Relaxed structures from a DFT study of an adlayer of CH2CHCH2 on Si-terminated NiSi2(111)

They can include metastable forms and reference structures, such as a clean host or a free molecule. Learned potentials proposed many of the starting structures, and made any amorphous part.

A slab (C6H10Ni36Si72), relaxed in rev-vdW-DF2 with the first 54 atoms held:
124
Lattice="11.5344 0 0 -5.7672 9.9891 0 0 0 30" pbc="T T F"
Si 0 2.22 6
Si 3.845 2.22 6
Si 7.69 2.22 6
Si -1.922 5.55 6
Si 1.922 5.55 6
Si 5.767 5.55 6
Si -3.845 8.879 6
Si 0 8.879 6
Si 3.845 8.879 6
Ni 1.922 1.11 6.785
Ni 5.767 1.11 6.785
Ni 9.612 1.11 6.785
Ni 0 4.44 6.785
Ni 3.845 4.44 6.785
Ni 7.69 4.44 6.785
Ni -1.922 7.769 6.785
Ni 1.922 7.769 6.785
Ni 5.767 7.769 6.785
Si 0 0 7.57
Si 3.845 0 7.57
Si 7.69 0 7.57
Si -1.922 3.33 7.57
Si 1.922 3.33 7.57
Si 5.767 3.33 7.57
Si -3.845 6.659 7.57
Si 0 6.659 7.57
Si 3.845 6.659 7.57
Si 1.922 1.11 9.139
Si 5.767 1.11 9.139
Si 9.612 1.11 9.139
Si 0 4.44 9.139
Si 3.845 4.44 9.139
Si 7.69 4.44 9.139
Si -1.922 7.769 9.139
Si 1.922 7.769 9.139
Si 5.767 7.769 9.139
Ni 0 0 9.924
Ni 3.845 0 9.924
Ni 7.69 0 9.924
Ni -1.922 3.33 9.924
Ni 1.922 3.33 9.924
Ni 5.767 3.33 9.924
Ni -3.845 6.659 9.924
Ni 0 6.659 9.924
Ni 3.845 6.659 9.924
Si 0 2.22 10.709
Si 3.845 2.22 10.709
Si 7.69 2.22 10.709
Si -1.922 5.55 10.709
Si 1.922 5.55 10.709
Si 5.767 5.55 10.709
Si -3.845 8.879 10.709
Si 0 8.879 10.709
Si 3.845 8.879 10.709
Si 3.887 0.002 12.279
Si 7.708 0 12.278
Si 1.967 3.295 12.29
Si 5.797 3.29 12.295
Si 9.628 3.295 12.286
Si -3.806 6.646 12.272
Si 3.866 6.643 12.273
Si 0.029 6.667 12.277
Si -5.738 9.983 12.283
Ni -1.913 5.546 13.031
Ni 1.973 5.546 13.037
Ni 5.8 5.515 13.032
Ni 0.032 8.876 13.042
Ni 0.031 2.173 13.065
Ni 3.874 2.197 13.089
Ni 7.727 2.196 13.087
Ni -3.778 8.881 13.061
Ni 3.842 8.879 13.058
Si 0.029 4.428 13.592
Si 5.798 7.763 13.59
Si 1.964 1.09 13.934
Si 5.802 1.087 13.905
Si 9.643 1.087 13.933
Si 3.885 4.415 13.865
Si 7.72 4.414 13.865
Si -1.863 7.752 13.874
Si 1.933 7.753 13.874
Si 0.056 2.091 15.534
Si 3.888 2.165 15.522
Si 7.756 2.166 15.522
Si -1.857 5.489 15.45
Si 1.969 5.49 15.456
Si 5.822 5.457 15.455
Si -3.752 8.823 15.473
Si 0.054 8.848 15.451
Si 3.864 8.821 15.468
Ni 0.056 4.314 15.748
Ni 5.824 7.687 15.752
Ni 5.823 1.067 16.206
Ni 3.9 4.402 16.155
Ni 7.746 4.401 16.156
Ni -1.813 7.683 16.171
Ni 1.925 7.684 16.17
Ni 1.968 1.02 16.262
Ni 9.68 1.019 16.26
Si -1.775 3.362 16.923
Si 1.885 3.363 16.926
Si 3.986 6.694 16.896
Si 7.661 6.694 16.899
Si 5.821 3.319 16.959
Si 0.054 6.369 16.99
Si 5.823 9.69 17.029
Si -1.856 9.9 16.96
Si 1.964 9.902 16.958
C 0.051 5.088 18.546
C -1.229 4.212 18.596
C 1.334 4.215 18.597
C 4.534 7.499 18.592
C 7.104 7.497 18.594
C 5.819 8.373 18.558
H -2.103 4.825 18.873
H 2.207 4.831 18.874
H -3.565 8.108 18.897
H 3.667 8.112 18.89
H -1.119 3.448 19.388
H 1.226 3.452 19.39
H 4.653 6.715 19.363
H 6.981 6.711 19.363
H 0.05 5.713 19.462
H 5.819 8.975 19.49

A slab (C9H15Ni36Si72), relaxed in rev-vdW-DF2 with the first 54 atoms held:
132
Lattice="11.5344 0 0 -5.7672 9.9891 0 0 0 30" pbc="T T F"
Si 0 2.22 6
Si 3.845 2.22 6
Si 7.69 2.22 6
Si -1.922 5.55 6
Si 1.922 5.55 6
Si 5.767 5.55 6
Si -3.845 8.879 6
Si 0 8.879 6
Si 3.845 8.879 6
Ni 1.922 1.11 6.785
Ni 5.767 1.11 6.785
Ni 9.612 1.11 6.785
Ni 0 4.44 6.785
Ni 3.845 4.44 6.785
Ni 7.69 4.44 6.785
Ni -1.922 7.769 6.785
Ni 1.922 7.769 6.785
Ni 5.767 7.769 6.785
Si 0 0 7.57
Si 3.845 0 7.57
Si 7.69 0 7.57
Si -1.922 3.33 7.57
Si 1.922 3.33 7.57
Si 5.767 3.33 7.57
Si -3.845 6.659 7.57
Si 0 6.659 7.57
Si 3.845 6.659 7.57
Si 1.922 1.11 9.139
Si 5.767 1.11 9.139
Si 9.612 1.11 9.139
Si 0 4.44 9.139
Si 3.845 4.44 9.139
Si 7.69 4.44 9.139
Si -1.922 7.769 9.139
Si 1.922 7.769 9.139
Si 5.767 7.769 9.139
Ni 0 0 9.924
Ni 3.845 0 9.924
Ni 7.69 0 9.924
Ni -1.922 3.33 9.924
Ni 1.922 3.33 9.924
Ni 5.767 3.33 9.924
Ni -3.845 6.659 9.924
Ni 0 6.659 9.924
Ni 3.845 6.659 9.924
Si 0 2.22 10.709
Si 3.845 2.22 10.709
Si 7.69 2.22 10.709
Si -1.922 5.55 10.709
Si 1.922 5.55 10.709
Si 5.767 5.55 10.709
Si -3.845 8.879 10.709
Si 0 8.879 10.709
Si 3.845 8.879 10.709
Si 3.861 -0.001 12.295
Si 7.705 0.009 12.286
Si -1.913 3.314 12.29
Si 1.955 3.303 12.271
Si 5.809 3.33 12.281
Si -3.82 6.645 12.297
Si -0.003 6.634 12.288
Si 3.893 6.636 12.275
Si -5.738 9.969 12.283
Ni 0.021 2.199 13.008
Ni 1.961 5.496 13.024
Ni 5.804 5.539 13.049
Ni -0.006 8.878 13.049
Ni 3.886 8.877 13.037
Ni 3.898 2.234 13.057
Ni 7.709 2.21 13.072
Ni -1.922 5.521 13.067
Ni -3.824 8.863 13.062
Si 1.948 7.741 13.578
Si 1.954 1.111 13.776
Si 0.007 4.417 13.8
Si 5.791 1.101 13.902
Si 9.647 1.11 13.861
Si 7.694 4.43 13.93
Si 3.908 4.453 13.912
Si -1.913 7.736 13.885
Si 5.791 7.74 13.896
Si 0.071 2.203 15.42
Si 1.975 5.552 15.413
Si 3.878 2.241 15.453
Si 7.743 2.169 15.502
Si -1.954 5.512 15.543
Si 5.858 5.563 15.523
Si -3.83 8.863 15.471
Si -0.047 8.881 15.504
Si 3.903 8.882 15.467
Ni 1.912 7.813 15.737
Ni 1.984 1.113 16.017
Ni 0.06 4.431 16.042
Ni 9.693 1.113 16.138
Ni 5.803 1.088 16.211
Ni 7.694 4.32 16.242
Ni 3.872 4.497 16.221
Ni -1.928 7.722 16.172
Ni 5.785 7.767 16.186
Si 0.135 6.674 16.85
Si -1.795 3.321 16.926
Si 1.924 3.309 16.909
Si 5.711 3.291 16.898
Si 2.008 9.866 16.907
Si 0.09 0.018 16.981
Si 3.676 6.793 16.991
Si -1.943 9.971 16.969
Si -3.801 7.448 17.625
C 7.905 4.493 18.332
C 1.113 6.726 18.547
C 2.513 7.406 18.528
C 2.387 8.955 18.593
C -2.209 4.029 18.651
H 7.212 3.771 18.792
H -1.527 4.872 18.849
H 1.215 5.665 18.832
C 7.523 5.9 18.758
C -5.095 9.812 18.805
C -2.487 9.77 18.798
C -3.804 8.963 18.897
H 3.335 9.402 18.937
H 6.442 5.925 18.995
H 0.801 0.82 19.264
H 3.192 0.778 19.268
H 0.493 7.207 19.328
H -1.674 9.23 19.316
H 1.622 9.226 19.345
H 5.624 9.301 19.346
H 9.39 3.317 19.488
H 3.031 7.083 19.455
H -3.474 6.163 19.693
H -3.812 8.471 19.889

A slab (C9H15Ni36Si72), relaxed in rev-vdW-DF2 with the first 54 atoms held:
132
Lattice="11.5344 0 0 -5.7672 9.9891 0 0 0 30" pbc="T T F"
Si 0 2.22 6
Si 3.845 2.22 6
Si 7.69 2.22 6
Si -1.922 5.55 6
Si 1.922 5.55 6
Si 5.767 5.55 6
Si -3.845 8.879 6
Si 0 8.879 6
Si 3.845 8.879 6
Ni 1.922 1.11 6.785
Ni 5.767 1.11 6.785
Ni 9.612 1.11 6.785
Ni 0 4.44 6.785
Ni 3.845 4.44 6.785
Ni 7.69 4.44 6.785
Ni -1.922 7.769 6.785
Ni 1.922 7.769 6.785
Ni 5.767 7.769 6.785
Si 0 0 7.57
Si 3.845 0 7.57
Si 7.69 0 7.57
Si -1.922 3.33 7.57
Si 1.922 3.33 7.57
Si 5.767 3.33 7.57
Si -3.845 6.659 7.57
Si 0 6.659 7.57
Si 3.845 6.659 7.57
Si 1.922 1.11 9.139
Si 5.767 1.11 9.139
Si 9.612 1.11 9.139
Si 0 4.44 9.139
Si 3.845 4.44 9.139
Si 7.69 4.44 9.139
Si -1.922 7.769 9.139
Si 1.922 7.769 9.139
Si 5.767 7.769 9.139
Ni 0 0 9.924
Ni 3.845 0 9.924
Ni 7.69 0 9.924
Ni -1.922 3.33 9.924
Ni 1.922 3.33 9.924
Ni 5.767 3.33 9.924
Ni -3.845 6.659 9.924
Ni 0 6.659 9.924
Ni 3.845 6.659 9.924
Si 0 2.22 10.709
Si 3.845 2.22 10.709
Si 7.69 2.22 10.709
Si -1.922 5.55 10.709
Si 1.922 5.55 10.709
Si 5.767 5.55 10.709
Si -3.845 8.879 10.709
Si 0 8.879 10.709
Si 3.845 8.879 10.709
Si -1.91 3.316 12.286
Si 1.945 3.324 12.28
Si 5.813 3.319 12.275
Si -3.816 6.641 12.29
Si 0.025 6.638 12.301
Si 3.871 6.64 12.278
Si -5.752 9.972 12.275
Si -1.886 9.972 12.284
Si 1.95 9.965 12.279
Ni 0.008 2.205 13.032
Ni 3.893 2.218 13.026
Ni 5.802 5.536 13.038
Ni -3.825 8.87 13.039
Ni 3.876 8.86 13.042
Ni 7.723 2.186 13.063
Ni -1.911 5.524 13.066
Ni 1.956 5.526 13.066
Ni 0.031 8.865 13.058
Si 1.952 1.116 13.75
Si 0.008 4.431 13.834
Si -1.894 7.748 13.831
Si 1.96 7.752 13.842
Si 5.795 1.089 13.868
Si 9.648 1.08 13.867
Si 3.904 4.438 13.872
Si 7.702 4.414 13.891
Si 5.792 7.741 13.863
Si 0.058 2.193 15.447
Si 3.883 2.188 15.402
Si 3.915 8.84 15.449
Si -3.808 8.876 15.422
Si 7.756 2.127 15.46
Si 1.98 5.514 15.478
Si 5.865 5.54 15.476
Si 0.035 8.822 15.49
Si -1.946 5.51 15.557
Ni 1.979 1.11 15.99
Ni 0.051 4.414 16.087
Ni -1.92 7.736 16.095
Ni 1.988 7.74 16.11
Ni 5.847 7.742 16.15
Ni 5.804 1.052 16.169
Ni 9.695 1.059 16.157
Ni 7.693 4.294 16.183
Ni 3.91 4.412 16.163
Si 5.754 3.254 16.818
Si -1.826 3.294 16.903
Si 1.952 3.291 16.899
Si 0.024 6.638 16.911
Si 3.913 6.646 16.906
Si -5.652 9.973 16.936
Si -1.929 9.958 16.909
Si 1.999 9.95 16.932
Si -3.747 7.437 17.565
C 7.785 4.46 18.288
C 9.112 3.764 18.65
C 7.616 5.91 18.726
C -2.481 9.79 18.738
H 6.978 3.871 18.763
C 0.118 6.748 18.848
C -3.777 8.952 18.841
C -5.082 9.778 18.758
H 6.588 6.052 19.112
H 0.251 7.819 19.073
H 0.793 0.78 19.235
H 3.169 0.805 19.184
H -1.713 4.432 19.165
H -0.87 6.431 19.222
H 8.962 2.87 19.276
H 5.635 9.245 19.277
H -1.658 9.284 19.273
H 1.048 4.843 19.428
C 1.22 5.925 19.401
H -3.243 6.124 19.582
C 2.417 6.402 19.78
H 2.63 7.474 19.775
H -3.769 8.454 19.83
H 3.201 5.737 20.144

A slab (C9H15Ni36Si72), relaxed in rev-vdW-DF2 with the first 54 atoms held:
132
Lattice="11.5344 0 0 -5.7672 9.9891 0 0 0 30" pbc="T T F"
Si 0 2.22 6
Si 3.845 2.22 6
Si 7.69 2.22 6
Si -1.922 5.55 6
Si 1.922 5.55 6
Si 5.767 5.55 6
Si -3.845 8.879 6
Si 0 8.879 6
Si 3.845 8.879 6
Ni 1.922 1.11 6.785
Ni 5.767 1.11 6.785
Ni 9.612 1.11 6.785
Ni 0 4.44 6.785
Ni 3.845 4.44 6.785
Ni 7.69 4.44 6.785
Ni -1.922 7.769 6.785
Ni 1.922 7.769 6.785
Ni 5.767 7.769 6.785
Si 0 0 7.57
Si 3.845 0 7.57
Si 7.69 0 7.57
Si -1.922 3.33 7.57
Si 1.922 3.33 7.57
Si 5.767 3.33 7.57
Si -3.845 6.659 7.57
Si 0 6.659 7.57
Si 3.845 6.659 7.57
Si 1.922 1.11 9.139
Si 5.767 1.11 9.139
Si 9.612 1.11 9.139
Si 0 4.44 9.139
Si 3.845 4.44 9.139
Si 7.69 4.44 9.139
Si -1.922 7.769 9.139
Si 1.922 7.769 9.139
Si 5.767 7.769 9.139
Ni 0 0 9.924
Ni 3.845 0 9.924
Ni 7.69 0 9.924
Ni -1.922 3.33 9.924
Ni 1.922 3.33 9.924
Ni 5.767 3.33 9.924
Ni -3.845 6.659 9.924
Ni 0 6.659 9.924
Ni 3.845 6.659 9.924
Si 0 2.22 10.709
Si 3.845 2.22 10.709
Si 7.69 2.22 10.709
Si -1.922 5.55 10.709
Si 1.922 5.55 10.709
Si 5.767 5.55 10.709
Si -3.845 8.879 10.709
Si 0 8.879 10.709
Si 3.845 8.879 10.709
Si 1.942 3.311 12.284
Si 5.81 3.311 12.279
Si 9.613 3.307 12.296
Si -3.825 6.647 12.29
Si 0.007 6.648 12.289
Si 3.886 6.653 12.278
Si -5.746 9.963 12.292
Si -1.916 9.955 12.289
Si 1.94 9.971 12.284
Ni 0.012 2.196 13.046
Ni 3.879 2.198 13.013
Ni 1.954 5.538 13.03
Ni 5.812 5.537 13.019
Ni -0.001 8.862 13.041
Ni 3.881 8.867 13.024
Ni 7.712 2.189 13.074
Ni -1.927 5.532 13.057
Ni -3.844 8.845 13.091
Si -0.002 4.435 13.734
Si 1.952 1.101 13.78
Si 3.909 4.434 13.773
Si 1.952 7.778 13.78
Si 5.781 1.075 13.873
Si 9.64 1.066 13.889
Si 7.687 4.425 13.919
Si -1.904 7.739 13.899
Si 5.76 7.72 13.935
Si 3.883 2.167 15.415
Si 1.975 5.541 15.392
Si 7.724 2.14 15.474
Si 0.051 2.181 15.502
Si -1.959 5.522 15.542
Si 5.856 5.552 15.501
Si 0.008 8.832 15.479
Si 3.919 8.841 15.477
Si -3.825 8.858 15.494
Ni 1.968 1.114 16.027
Ni 0.038 4.428 15.96
Ni 3.929 4.394 15.995
Ni 1.972 7.797 16.012
Ni 5.786 1.046 16.174
Ni 9.678 1.078 16.183
Ni 7.701 4.312 16.227
Ni -1.909 7.723 16.185
Ni 5.813 7.729 16.226
Si 5.716 3.267 16.836
Si -1.813 3.316 16.878
Si 1.973 3.404 16.852
Si 0.111 6.608 16.898
Si 1.975 9.943 16.931
Si -5.676 9.966 16.99
Si -1.932 9.963 16.961
Si 3.519 6.42 17.16
Si -3.768 7.438 17.649
C 7.927 4.479 18.32
C -2.196 3.967 18.627
C 2.156 4.142 18.638
C 2.287 5.689 18.651
C 0.912 6.402 18.659
H 7.216 3.77 18.77
C 7.592 5.89 18.784
C -5.085 9.809 18.815
C -2.483 9.797 18.795
H -1.504 4.784 18.88
C -3.786 8.972 18.907
H 1.019 7.431 19.041
H 3.067 3.68 19.054
H 6.526 5.929 19.079
H 0.804 0.818 19.275
H 3.184 0.807 19.257
H 1.305 3.829 19.272
H 0.223 5.873 19.343
H -1.658 9.278 19.314
H 9.373 3.209 19.424
H 5.631 9.298 19.351
H 2.809 5.967 19.585
H -3.353 6.131 19.694
H -3.784 8.489 19.903

A slab (C9H15Ni36Si72), relaxed in rev-vdW-DF2 with the first 54 atoms held:
132
Lattice="11.5344 0 0 -5.7672 9.9891 0 0 0 30" pbc="T T F"
Si 0 2.22 6
Si 3.845 2.22 6
Si 7.69 2.22 6
Si -1.922 5.55 6
Si 1.922 5.55 6
Si 5.767 5.55 6
Si -3.845 8.879 6
Si 0 8.879 6
Si 3.845 8.879 6
Ni 1.922 1.11 6.785
Ni 5.767 1.11 6.785
Ni 9.612 1.11 6.785
Ni 0 4.44 6.785
Ni 3.845 4.44 6.785
Ni 7.69 4.44 6.785
Ni -1.922 7.769 6.785
Ni 1.922 7.769 6.785
Ni 5.767 7.769 6.785
Si 0 0 7.57
Si 3.845 0 7.57
Si 7.69 0 7.57
Si -1.922 3.33 7.57
Si 1.922 3.33 7.57
Si 5.767 3.33 7.57
Si -3.845 6.659 7.57
Si 0 6.659 7.57
Si 3.845 6.659 7.57
Si 1.922 1.11 9.139
Si 5.767 1.11 9.139
Si 9.612 1.11 9.139
Si 0 4.44 9.139
Si 3.845 4.44 9.139
Si 7.69 4.44 9.139
Si -1.922 7.769 9.139
Si 1.922 7.769 9.139
Si 5.767 7.769 9.139
Ni 0 0 9.924
Ni 3.845 0 9.924
Ni 7.69 0 9.924
Ni -1.922 3.33 9.924
Ni 1.922 3.33 9.924
Ni 5.767 3.33 9.924
Ni -3.845 6.659 9.924
Ni 0 6.659 9.924
Ni 3.845 6.659 9.924
Si 0 2.22 10.709
Si 3.845 2.22 10.709
Si 7.69 2.22 10.709
Si -1.922 5.55 10.709
Si 1.922 5.55 10.709
Si 5.767 5.55 10.709
Si -3.845 8.879 10.709
Si 0 8.879 10.709
Si 3.845 8.879 10.709
Si 1.942 3.323 12.28
Si 5.81 3.316 12.279
Si 9.62 3.311 12.288
Si -3.821 6.634 12.292
Si 0.013 6.638 12.297
Si 3.877 6.643 12.284
Si -5.744 9.967 12.28
Si -1.901 9.97 12.281
Si 1.945 9.969 12.281
Ni 0.011 2.203 13.029
Ni 3.884 2.216 13.024
Ni 5.801 5.528 13.042
Ni 0.008 8.868 13.039
Ni 3.882 8.868 13.034
Ni 7.715 2.186 13.071
Ni -1.919 5.521 13.06
Ni 1.955 5.529 13.057
Ni -3.822 8.853 13.062
Si 1.949 1.107 13.757
Si 0.004 4.43 13.828
Si 1.95 7.764 13.788
Si 5.783 1.086 13.871
Si 9.648 1.085 13.873
Si 3.897 4.436 13.863
Si 7.7 4.417 13.915
Si -1.891 7.733 13.881
Si 5.782 7.733 13.883
Si 0.062 2.19 15.443
Si 3.87 2.19 15.403
Si 7.737 2.132 15.473
Si -1.949 5.495 15.543
Si 1.977 5.532 15.461
Si 5.86 5.531 15.505
Si -3.805 8.845 15.452
Si 0.01 8.839 15.464
Si 3.918 8.856 15.458
Ni 1.974 1.088 15.997
Ni 1.968 7.787 16.023
Ni 0.06 4.417 16.079
Ni 3.89 4.417 16.144
Ni 5.781 1.058 16.172
Ni 9.692 1.078 16.167
Ni 7.689 4.292 16.22
Ni -1.9 7.707 16.166
Ni 5.827 7.731 16.167
Si 5.72 3.261 16.844
Si -1.812 3.301 16.915
Si 1.942 3.283 16.896
Si 0.102 6.639 16.925
Si 3.824 6.655 16.945
Si -5.664 9.966 16.95
Si -1.937 9.952 16.936
Si 1.981 9.963 16.922
Si -3.778 7.434 17.602
C 7.843 4.469 18.318
C 9.214 3.863 18.66
H 7.081 3.824 18.787
C 7.598 5.904 18.762
C -5.092 9.791 18.777
C -2.488 9.78 18.767
C 0.676 6.714 18.921
C -3.793 8.956 18.87
H -1.61 4.615 19.04
C 3.221 6.702 18.959
H 6.557 6.001 19.127
C 1.947 6.076 19.089
H 0.651 7.792 19.128
H 0.791 0.801 19.236
H 3.178 0.791 19.224
H 1.94 4.983 19.169
H 3.259 7.778 19.173
H -1.669 9.257 19.292
H 5.624 9.275 19.309
H 9.155 3.039 19.388
H 4.048 6.143 19.418
H -0.155 6.179 19.402
H -3.286 6.141 19.631
H -3.794 8.463 19.862

A slab (C12H20Ni36Si72), relaxed in rev-vdW-DF2 with the first 54 atoms held:
140
Lattice="11.5344 0 0 -5.7672 9.9891 0 0 0 30" pbc="T T F"
Si 0 2.22 6
Si 3.845 2.22 6
Si 7.69 2.22 6
Si -1.922 5.55 6
Si 1.922 5.55 6
Si 5.767 5.55 6
Si -3.845 8.879 6
Si 0 8.879 6
Si 3.845 8.879 6
Ni 1.922 1.11 6.785
Ni 5.767 1.11 6.785
Ni 9.612 1.11 6.785
Ni 0 4.44 6.785
Ni 3.845 4.44 6.785
Ni 7.69 4.44 6.785
Ni -1.922 7.769 6.785
Ni 1.922 7.769 6.785
Ni 5.767 7.769 6.785
Si 0 0 7.57
Si 3.845 0 7.57
Si 7.69 0 7.57
Si -1.922 3.33 7.57
Si 1.922 3.33 7.57
Si 5.767 3.33 7.57
Si -3.845 6.659 7.57
Si 0 6.659 7.57
Si 3.845 6.659 7.57
Si 1.922 1.11 9.139
Si 5.767 1.11 9.139
Si 9.612 1.11 9.139
Si 0 4.44 9.139
Si 3.845 4.44 9.139
Si 7.69 4.44 9.139
Si -1.922 7.769 9.139
Si 1.922 7.769 9.139
Si 5.767 7.769 9.139
Ni 0 0 9.924
Ni 3.845 0 9.924
Ni 7.69 0 9.924
Ni -1.922 3.33 9.924
Ni 1.922 3.33 9.924
Ni 5.767 3.33 9.924
Ni -3.845 6.659 9.924
Ni 0 6.659 9.924
Ni 3.845 6.659 9.924
Si 0 2.22 10.709
Si 3.845 2.22 10.709
Si 7.69 2.22 10.709
Si -1.922 5.55 10.709
Si 1.922 5.55 10.709
Si 5.767 5.55 10.709
Si -3.845 8.879 10.709
Si 0 8.879 10.709
Si 3.845 8.879 10.709
Si -1.904 3.318 12.295
Si 1.931 3.314 12.264
Si 5.837 3.306 12.282
Si -3.816 6.645 12.304
Si -0.008 6.639 12.281
Si 3.884 6.674 12.281
Si -1.899 9.943 12.283
Si -5.748 9.98 12.301
Si 1.946 9.967 12.302
Ni 0.028 2.224 13.034
Ni 3.894 2.173 12.995
Ni 1.925 5.556 13.003
Ni 0.012 8.845 13.037
Ni 7.731 2.195 13.071
Ni -1.919 5.517 13.085
Ni 5.811 5.526 13.06
Ni -3.829 8.869 13.057
Ni 3.876 8.873 13.066
Si 3.855 4.415 13.546
Si 1.958 1.109 13.781
Si 5.812 1.064 13.834
Si 9.666 1.102 13.848
Si 1.944 7.771 13.822
Si 0.02 4.45 13.859
Si -1.906 7.739 13.881
Si 5.801 7.745 13.884
Si 7.721 4.412 13.956
Si 3.958 2.219 15.385
Si 2.021 5.573 15.381
Si 7.778 2.135 15.524
Si 0.12 2.232 15.472
Si -1.889 5.507 15.548
Si 0.028 8.828 15.484
Si -3.767 8.937 15.456
Si 3.934 8.882 15.541
Si 5.972 5.596 15.554
Ni 4.003 4.485 15.69
Ni 2.053 1.194 16.034
Ni 5.832 1.05 16.102
Ni 9.755 1.12 16.108
Ni 0.165 4.447 16.127
Ni 1.988 7.774 16.085
Ni -1.909 7.735 16.164
Ni 5.874 7.786 16.167
Ni 7.731 4.284 16.288
Si 5.672 3.313 16.848
Si 0.153 0.036 16.942
Si -1.734 3.324 16.926
Si 2.212 3.46 16.902
Si 3.912 6.539 16.855
Si 0.067 6.664 16.933
Si 2.017 9.972 16.948
Si -1.889 9.983 16.966
Si -3.779 7.445 17.614
C 7.987 4.491 18.358
C 4.7 3.417 18.535
C 3.302 4.09 18.473
C 3.425 5.64 18.527
C -2.142 3.971 18.672
H 7.276 3.797 18.823
C 7.677 5.917 18.791
H 2.452 6.087 18.791
C -5.069 9.831 18.774
C -2.469 9.759 18.793
C 8.094 0.021 18.861
H 4.613 2.369 18.861
H -1.427 4.775 18.91
C -3.791 8.967 18.877
H 3.14 9.274 19.002
H 8.493 1.019 19.106
H 0.836 0.835 19.241
H 6.634 5.971 19.162
H 3.219 0.746 19.304
H 5.3 3.928 19.311
H 4.129 5.915 19.335
H -1.665 9.194 19.291
H 5.632 9.333 19.3
H 2.75 3.781 19.385
H 9.419 3.222 19.48
H -3.21 6.198 19.648
H 0.731 8.673 19.576
C 1.145 9.684 19.697
H -3.812 8.48 19.871
C 6.327 0.548 20.545
H 6.715 1.561 20.689
H 5.448 0.27 21.128

A slab (C12H20Ni36Si72), relaxed in rev-vdW-DF2 with the first 54 atoms held:
140
Lattice="11.5344 0 0 -5.7672 9.9891 0 0 0 30" pbc="T T F"
Si 0 2.22 6
Si 3.845 2.22 6
Si 7.69 2.22 6
Si -1.922 5.55 6
Si 1.922 5.55 6
Si 5.767 5.55 6
Si -3.845 8.879 6
Si 0 8.879 6
Si 3.845 8.879 6
Ni 1.922 1.11 6.785
Ni 5.767 1.11 6.785
Ni 9.612 1.11 6.785
Ni 0 4.44 6.785
Ni 3.845 4.44 6.785
Ni 7.69 4.44 6.785
Ni -1.922 7.769 6.785
Ni 1.922 7.769 6.785
Ni 5.767 7.769 6.785
Si 0 0 7.57
Si 3.845 0 7.57
Si 7.69 0 7.57
Si -1.922 3.33 7.57
Si 1.922 3.33 7.57
Si 5.767 3.33 7.57
Si -3.845 6.659 7.57
Si 0 6.659 7.57
Si 3.845 6.659 7.57
Si 1.922 1.11 9.139
Si 5.767 1.11 9.139
Si 9.612 1.11 9.139
Si 0 4.44 9.139
Si 3.845 4.44 9.139
Si 7.69 4.44 9.139
Si -1.922 7.769 9.139
Si 1.922 7.769 9.139
Si 5.767 7.769 9.139
Ni 0 0 9.924
Ni 3.845 0 9.924
Ni 7.69 0 9.924
Ni -1.922 3.33 9.924
Ni 1.922 3.33 9.924
Ni 5.767 3.33 9.924
Ni -3.845 6.659 9.924
Ni 0 6.659 9.924
Ni 3.845 6.659 9.924
Si 0 2.22 10.709
Si 3.845 2.22 10.709
Si 7.69 2.22 10.709
Si -1.922 5.55 10.709
Si 1.922 5.55 10.709
Si 5.767 5.55 10.709
Si -3.845 8.879 10.709
Si 0 8.879 10.709
Si 3.845 8.879 10.709
Si -1.906 3.317 12.295
Si 1.929 3.315 12.264
Si 5.836 3.305 12.282
Si -3.817 6.645 12.304
Si -0.009 6.639 12.281
Si 3.884 6.674 12.281
Si -1.899 9.943 12.284
Si -5.747 9.981 12.301
Si 1.947 9.966 12.302
Ni 0.026 2.226 13.035
Ni 3.891 2.173 12.995
Ni 1.925 5.557 13.004
Ni 0.012 8.845 13.037
Ni 7.729 2.193 13.072
Ni -1.919 5.516 13.084
Ni 5.812 5.525 13.059
Ni -3.829 8.868 13.057
Ni 3.878 8.874 13.063
Si 3.854 4.416 13.545
Si 1.956 1.109 13.781
Si 5.809 1.063 13.833
Si 1.946 7.773 13.823
Si 9.665 1.102 13.85
Si 0.019 4.452 13.862
Si -1.906 7.738 13.883
Si 5.8 7.745 13.884
Si 7.721 4.411 13.956
Si 3.95 2.217 15.384
Si 2.02 5.575 15.382
Si 7.77 2.133 15.525
Si 0.114 2.233 15.473
Si -1.891 5.507 15.549
Si 0.028 8.828 15.486
Si -3.771 8.935 15.455
Si 3.936 8.882 15.537
Si 5.97 5.594 15.553
Ni 4 4.483 15.69
Ni 2.045 1.191 16.033
Ni 5.822 1.049 16.102
Ni 9.747 1.12 16.111
Ni 0.165 4.449 16.131
Ni 1.991 7.778 16.087
Ni -1.91 7.735 16.166
Ni 5.872 7.783 16.166
Ni 7.729 4.282 16.288
Si 5.67 3.311 16.843
Si 0.145 0.036 16.942
Si -1.736 3.324 16.929
Si 2.209 3.455 16.9
Si 3.911 6.537 16.856
Si 0.07 6.671 16.939
Si 2.011 9.971 16.948
Si -1.898 9.979 16.967
Si -3.78 7.445 17.616
C 7.987 4.494 18.357
C 4.701 3.411 18.533
C 3.301 4.08 18.471
C 3.419 5.63 18.522
C -2.14 3.979 18.673
H 7.278 3.797 18.824
C 7.671 5.918 18.791
H 2.438 6.068 18.767
C -5.085 9.825 18.775
C -2.484 9.765 18.795
C 8.006 0.043 18.875
H 4.607 2.362 18.857
H -1.428 4.787 18.903
C -3.803 8.968 18.879
H 8.278 1.089 19.1
H 3.109 9.392 19.096
H 0.812 0.827 19.247
H 6.627 5.97 19.158
H 3.195 0.755 19.301
H 5.299 3.921 19.311
H 4.108 5.913 19.341
H -1.684 9.199 19.296
H 5.617 9.319 19.293
H 2.749 3.771 19.383
H 9.426 3.236 19.486
C 1.028 9.608 19.618
H 5.981 0.352 19.652
H -3.22 6.198 19.652
H -3.822 8.48 19.873
H 1.633 7.649 20.174
C 0.846 8.407 20.183
H -0.084 8.146 20.691
